Relaxed structures: Pm-3n Nb3Au(100) on R-3m Bi(01-12)

4 cells of Nb3Au(100) on 5 of Bi(01-12), with [001] along [4-3-11]; the film is strained by +3.0% and −2.8% in the plane and +0.3% along its normal. The learned potential PET-MAD placed the film on the substrate, for up to three pairs of terminations. DFT then relaxed up to 6 Å on each side of the interface, with the rest of the substrate held and the rest of the film rigid, and the same atoms of each slab alone.

The interface (20 Au, 40 Bi and 60 Nb atoms), relaxed in r2SCAN+rVV10:
120
Lattice="-9.0474 4.7916 0 -4.5237 -9.5832 0 0 0 38.4" pbc="T T F"
Bi -9.057 -6.556 7.664
Bi -4.533 -6.556 7.664
Bi -11.318 -4.536 7.727
Bi -6.794 -4.536 7.727
Bi -2.271 -4.536 7.727
Bi -9.057 -1.764 7.664
Bi -4.533 -1.764 7.664
Bi -6.794 0.256 7.727
Bi -2.271 0.256 7.727
Bi -9.057 3.027 7.664
Bi -9.055 -6.973 10.74
Bi -4.531 -6.974 10.74
Bi -9.055 -2.182 10.74
Bi -4.531 -2.182 10.74
Bi -9.055 2.61 10.74
Bi -11.317 -4.241 10.777
Bi -6.793 -4.241 10.777
Bi -2.27 -4.241 10.777
Bi -6.793 0.551 10.777
Bi -2.27 0.551 10.777
Bi -8.698 -6.964 14.014
Bi -4.476 -6.82 13.952
Bi -11.508 -4.342 13.984
Bi -7.291 -4.271 14.019
Bi -4.345 -1.529 14.019
Bi -11.118 -0.092 14.042
Bi -7.075 -0.109 14.039
Bi -9.373 3.252 13.97
Bi -9.042 -2.072 15.493
Bi -2.348 0.406 15.471
Bi -4.671 -4.084 15.791
Bi -6.846 2.502 15.761
Bi -11.81 -1.681 17.704
Bi -4.966 0.686 17.734
Bi -9.328 -4.91 17.849
Bi -13.13 -4.644 17.756
Bi -6.382 -2.175 17.795
Bi -6.588 -6.389 17.855
Bi -2.503 -2.464 17.86
Bi -8.915 0.767 17.857
Nb -4.59 -4.433 19.023
Nb -9.129 -2.078 18.96
Nb -2.3 0.349 18.974
Nb -6.866 2.713 19.018
Nb -8.589 -6.919 20.311
Nb -7.414 -4.489 20.34
Nb -10.892 0.274 20.316
Nb -9.641 2.692 20.343
Au -5.674 -6.885 20.483
Au -10.322 -4.502 20.466
Au -3.517 -2.062 20.474
Au -7.961 0.254 20.475
Nb -13.139 -4.504 20.636
Nb -11.919 -2.15 20.558
Nb -5.167 0.269 20.578
Nb -6.332 -2.138 20.657
Nb -4.599 -4.484 21.625
Nb -9.133 -2.119 21.575
Nb -2.336 0.299 21.582
Nb -6.874 2.674 21.617
Nb -6.879 -6.291 22.973
Nb -9.127 -5.138 22.955
Nb -11.377 -3.876 23.047
Nb -2.339 -2.739 22.957
Au -11.387 -0.883 23.008
Nb -6.885 -0.367 23.05
Nb -9.138 0.894 22.966
Au -4.597 1.52 23.012
Au -9.144 3.82 23.049
Nb -4.623 -7.542 23.05
Au -6.889 -3.378 23.058
Nb -4.596 -1.475 23.053
Nb -4.595 -4.52 24.346
Nb -9.136 -2.111 24.336
Nb -2.351 0.279 24.334
Nb -6.865 2.667 24.343
Nb -8.599 -6.901 25.602
Au -5.739 -6.915 25.606
Nb -13.123 -4.505 25.602
Au -10.262 -4.519 25.606
Nb -7.404 -4.531 25.599
Nb -11.928 -2.135 25.599
Nb -6.337 -2.109 25.602
Au -3.477 -2.123 25.606
Nb -10.861 0.287 25.602
Au -8.001 0.272 25.606
Nb -5.142 0.261 25.599
Nb -9.666 2.657 25.599
Nb -4.606 -4.52 26.931
Nb -9.13 -2.124 26.931
Nb -2.344 0.272 26.931
Nb -6.868 2.668 26.931
Au -6.868 -3.325 28.134
Au -11.392 -0.929 28.134
Au -4.606 1.467 28.134
Au -9.13 3.863 28.134
Nb -4.614 -7.554 28.205
Nb -6.861 -6.281 28.205
Nb -9.138 -5.158 28.205
Nb -11.385 -3.885 28.205
Nb -2.352 -2.763 28.205
Nb -4.599 -1.489 28.205
Nb -6.876 -0.367 28.205
Nb -9.123 0.907 28.205
Nb -4.605 -4.519 29.612
Nb -9.129 -2.123 29.612
Nb -2.343 0.273 29.612
Nb -6.867 2.668 29.612
Nb -8.585 -6.968 30.634
Nb -13.109 -4.573 30.634
Nb -7.413 -4.459 30.634
Nb -6.323 -2.177 30.634
Nb -11.937 -2.064 30.634
Nb -10.847 0.219 30.634
Nb -5.151 0.332 30.634
Nb -9.675 2.728 30.634
Au -5.737 -6.917 30.749
Au -10.26 -4.521 30.749
Au -3.475 -2.125 30.749
Au -7.998 0.27 30.749

The strained slab of Pm-3n Nb3Au(100) alone (20 Au and 60 Nb atoms), relaxed in r2SCAN+rVV10:
80
Lattice="-9.0474 4.7916 0 -4.5237 -9.5832 0 0 0 25.6" pbc="T T F"
Nb -4.627 -4.524 7.047
Nb -9.16 -2.125 7.047
Nb -2.371 0.269 7.047
Nb -6.892 2.666 7.047
Au -5.762 -6.918 8.006
Au -10.285 -4.522 8.005
Au -3.5 -2.127 8.005
Au -8.024 0.27 8.006
Nb -8.64 -6.955 8.275
Nb -13.163 -4.56 8.274
Nb -7.407 -4.484 8.275
Nb -6.378 -2.164 8.274
Nb -11.931 -2.089 8.275
Nb -10.902 0.233 8.275
Nb -5.145 0.307 8.275
Nb -9.67 2.704 8.275
Nb -4.632 -4.522 9.472
Nb -9.154 -2.127 9.472
Nb -2.369 0.269 9.473
Nb -6.893 2.665 9.472
Nb -4.624 -7.55 10.735
Nb -6.898 -6.285 10.736
Nb -9.148 -5.154 10.735
Nb -11.422 -3.889 10.735
Nb -2.362 -2.758 10.735
Nb -4.636 -1.493 10.735
Nb -6.886 -0.363 10.735
Nb -9.16 0.903 10.736
Au -6.892 -3.323 10.851
Au -11.415 -0.927 10.85
Au -4.63 1.469 10.851
Au -9.154 3.865 10.85
Nb -4.631 -4.523 12.149
Nb -9.155 -2.127 12.149
Nb -2.37 0.269 12.149
Nb -6.893 2.665 12.149
Nb -8.622 -6.905 13.376
Au -5.762 -6.919 13.38
Nb -13.146 -4.509 13.376
Au -10.285 -4.524 13.38
Nb -7.427 -4.535 13.372
Nb -11.951 -2.139 13.372
Nb -6.36 -2.113 13.376
Au -3.5 -2.128 13.38
Nb -10.884 0.283 13.376
Au -8.024 0.268 13.38
Nb -5.165 0.257 13.372
Nb -9.689 2.653 13.372
Nb -4.629 -4.524 14.705
Nb -9.153 -2.128 14.705
Nb -2.367 0.268 14.705
Nb -6.891 2.663 14.705
Au -6.891 -3.329 15.907
Au -11.415 -0.933 15.907
Au -4.629 1.463 15.907
Au -9.153 3.858 15.907
Nb -4.637 -7.558 15.978
Nb -6.884 -6.285 15.978
Nb -9.161 -5.163 15.978
Nb -11.408 -3.889 15.978
Nb -2.375 -2.767 15.978
Nb -4.622 -1.493 15.978
Nb -6.899 -0.371 15.978
Nb -9.146 0.902 15.978
Nb -4.628 -4.523 17.386
Nb -9.152 -2.128 17.386
Nb -2.366 0.268 17.386
Nb -6.89 2.664 17.386
Nb -8.608 -6.973 18.408
Nb -13.132 -4.577 18.408
Nb -7.436 -4.464 18.407
Nb -6.346 -2.181 18.408
Nb -11.96 -2.068 18.407
Nb -10.87 0.215 18.408
Nb -5.174 0.328 18.407
Nb -9.698 2.724 18.407
Au -5.76 -6.921 18.523
Au -10.283 -4.525 18.523
Au -3.498 -2.13 18.523
Au -8.021 0.266 18.523

The interface (20 Au, 40 Bi and 60 Nb atoms), relaxed in r2SCAN+rVV10:
120
Lattice="-9.0474 4.7916 0 -4.5237 -9.5832 0 0 0 38.4" pbc="T T F"
Bi -9.057 -6.556 7.389
Bi -4.533 -6.556 7.389
Bi -9.057 -1.764 7.389
Bi -4.533 -1.764 7.389
Bi -9.057 3.027 7.389
Bi -11.318 -4.536 7.452
Bi -6.794 -4.536 7.452
Bi -2.271 -4.536 7.452
Bi -6.794 0.256 7.452
Bi -2.271 0.256 7.452
Bi -9.055 -6.973 10.466
Bi -4.531 -6.974 10.466
Bi -11.317 -4.241 10.503
Bi -6.793 -4.241 10.503
Bi -2.27 -4.241 10.503
Bi -9.055 -2.182 10.466
Bi -4.531 -2.182 10.466
Bi -6.793 0.551 10.503
Bi -2.27 0.551 10.503
Bi -9.055 2.61 10.466
Bi -9.03 2.935 13.634
Bi -4.503 -6.568 13.699
Bi -6.763 -4.543 13.682
Bi -9.046 -1.834 13.66
Bi -6.745 0.222 13.685
Bi -2.237 0.173 13.731
Bi -8.998 -6.607 13.826
Bi -4.495 -1.833 13.807
Bi -11.297 -4.604 13.855
Bi -2.239 -4.57 13.856
Bi -5.488 -8.089 16.625
Bi -7.754 -0.909 16.72
Bi -7.802 -6.059 17.026
Bi -12.261 -5.387 17.016
Bi -5.447 -2.967 16.971
Bi -10.023 1.191 16.961
Bi -3.923 -5.601 17.935
Bi -9.306 -3.407 17.939
Bi -2.554 -1.002 17.924
Bi -6.137 1.593 17.919
Au -6.618 -4.507 19.433
Au -8.87 2.696 19.446
Nb -4.361 -8.677 19.507
Nb -6.588 -7.513 19.513
Nb -6.639 -1.515 19.537
Nb -8.856 -0.288 19.532
Nb -11.157 -5.08 19.741
Nb -2.075 -3.884 19.694
Nb -4.37 -2.714 19.722
Nb -8.847 -6.311 19.774
Au -11.123 -2.087 19.758
Au -4.361 0.282 19.767
Nb -4.431 -5.713 20.889
Nb -8.796 -3.288 20.901
Nb -2.035 -0.949 20.89
Nb -6.662 1.541 20.895
Au -5.505 -8.139 22.149
Nb -7.136 -5.714 22.078
Nb -6.083 -3.281 22.073
Nb -9.454 1.501 22.066
Nb -8.297 3.881 22.075
Nb -11.721 -3.299 22.228
Nb -10.546 -0.901 22.24
Au -7.716 -0.856 22.158
Nb -4.872 -0.94 22.238
Nb -3.828 1.523 22.235
Au -9.987 -5.641 22.284
Au -3.236 -3.356 22.255
Nb -4.378 -5.738 23.496
Nb -8.854 -3.256 23.503
Nb -2.093 -0.906 23.494
Nb -6.613 1.495 23.5
Nb -4.367 -8.737 24.777
Nb -6.594 -7.446 24.774
Nb -8.891 -6.341 24.777
Nb -11.118 -5.05 24.774
Au -6.617 -4.495 24.771
Nb -2.105 -3.945 24.777
Nb -4.332 -2.655 24.774
Au -11.14 -2.099 24.771
Nb -6.629 -1.549 24.777
Nb -8.856 -0.259 24.774
Au -4.355 0.297 24.771
Au -8.879 2.692 24.771
Nb -4.354 -5.693 26.087
Nb -8.878 -3.297 26.087
Nb -2.092 -0.902 26.087
Nb -6.616 1.494 26.087
Au -5.481 -8.093 27.342
Au -10.005 -5.697 27.342
Au -3.22 -3.302 27.342
Au -7.743 -0.906 27.342
Nb -7.158 -5.701 27.407
Nb -11.682 -3.305 27.407
Nb -6.067 -3.291 27.412
Nb -10.591 -0.896 27.412
Nb -4.896 -0.909 27.407
Nb -9.42 1.487 27.407
Nb -3.805 1.5 27.412
Nb -8.329 3.896 27.412
Nb -4.346 -5.699 28.688
Nb -8.869 -3.303 28.688
Nb -2.084 -0.907 28.688
Nb -6.607 1.488 28.688
Nb -4.382 -8.697 29.901
Nb -6.569 -7.496 29.907
Nb -8.906 -6.301 29.901
Nb -11.092 -5.1 29.907
Nb -2.12 -3.905 29.901
Nb -4.307 -2.704 29.907
Nb -6.644 -1.509 29.901
Nb -8.831 -0.308 29.907
Au -6.608 -4.501 30.093
Au -11.131 -2.105 30.093
Au -4.346 0.291 30.093
Au -8.869 2.687 30.093
Nb -4.351 -5.702 31.123
Nb -8.875 -3.306 31.123
Nb -2.09 -0.91 31.123
Nb -6.613 1.486 31.123

The strained slab of Pm-3n Nb3Au(100) alone (20 Au and 60 Nb atoms), relaxed in r2SCAN+rVV10:
80
Lattice="-9.0474 4.7916 0 -4.5237 -9.5832 0 0 0 25.6" pbc="T T F"
Au -6.53 -4.515 7.019
Au -11.053 -2.116 7.018
Au -4.404 0.356 7.02
Au -8.925 2.752 7.018
Nb -4.296 -8.541 7.2
Nb -6.637 -7.595 7.201
Nb -8.822 -6.144 7.198
Nb -11.158 -5.198 7.197
Nb -2.139 -4.09 7.192
Nb -4.268 -2.458 7.195
Nb -6.666 -1.7 7.194
Nb -8.792 -0.064 7.194
Nb -4.345 -5.667 8.281
Nb -8.87 -3.271 8.28
Nb -2.063 -0.887 8.28
Nb -6.589 1.509 8.281
Nb -7.143 -5.707 9.602
Nb -11.664 -3.312 9.602
Nb -6.052 -3.243 9.624
Nb -4.88 -0.912 9.626
Nb -10.577 -0.847 9.624
Nb -9.403 1.484 9.625
Nb -3.79 1.553 9.601
Nb -8.316 3.95 9.601
Au -5.466 -8.066 9.708
Au -9.991 -5.673 9.707
Au -3.203 -3.276 9.676
Au -7.728 -0.881 9.676
Nb -4.331 -5.662 10.908
Nb -8.855 -3.267 10.908
Nb -2.084 -0.885 10.908
Nb -6.607 1.509 10.908
Nb -4.352 -8.711 12.216
Nb -6.579 -7.42 12.213
Nb -8.875 -6.315 12.216
Nb -11.102 -5.024 12.213
Au -6.601 -4.469 12.21
Nb -2.09 -3.919 12.216
Nb -4.317 -2.628 12.213
Au -11.125 -2.073 12.21
Nb -6.614 -1.523 12.216
Nb -8.841 -0.233 12.213
Au -4.34 0.323 12.21
Au -8.863 2.719 12.21
Nb -4.339 -5.667 13.525
Nb -8.863 -3.271 13.525
Nb -2.077 -0.875 13.525
Nb -6.601 1.52 13.525
Au -5.466 -8.067 14.78
Au -9.99 -5.671 14.78
Nb -7.143 -5.675 14.845
Nb -11.666 -3.279 14.845
Au -3.204 -3.276 14.78
Au -7.728 -0.88 14.78
Nb -4.881 -0.883 14.845
Nb -9.405 1.513 14.845
Nb -6.052 -3.265 14.851
Nb -10.576 -0.87 14.851
Nb -3.79 1.526 14.851
Nb -8.314 3.922 14.851
Nb -4.33 -5.673 16.126
Nb -8.854 -3.277 16.126
Nb -2.068 -0.881 16.126
Nb -6.592 1.514 16.126
Nb -4.367 -8.67 17.339
Nb -6.553 -7.47 17.346
Nb -8.891 -6.275 17.339
Nb -11.077 -5.074 17.346
Nb -2.105 -3.879 17.339
Nb -4.292 -2.678 17.346
Nb -6.629 -1.483 17.339
Nb -8.815 -0.282 17.346
Au -6.592 -4.475 17.531
Au -11.116 -2.079 17.531
Au -4.331 0.317 17.531
Au -8.854 2.713 17.531
Nb -4.336 -5.676 18.562
Nb -8.86 -3.28 18.562
Nb -2.074 -0.884 18.562
Nb -6.598 1.512 18.562
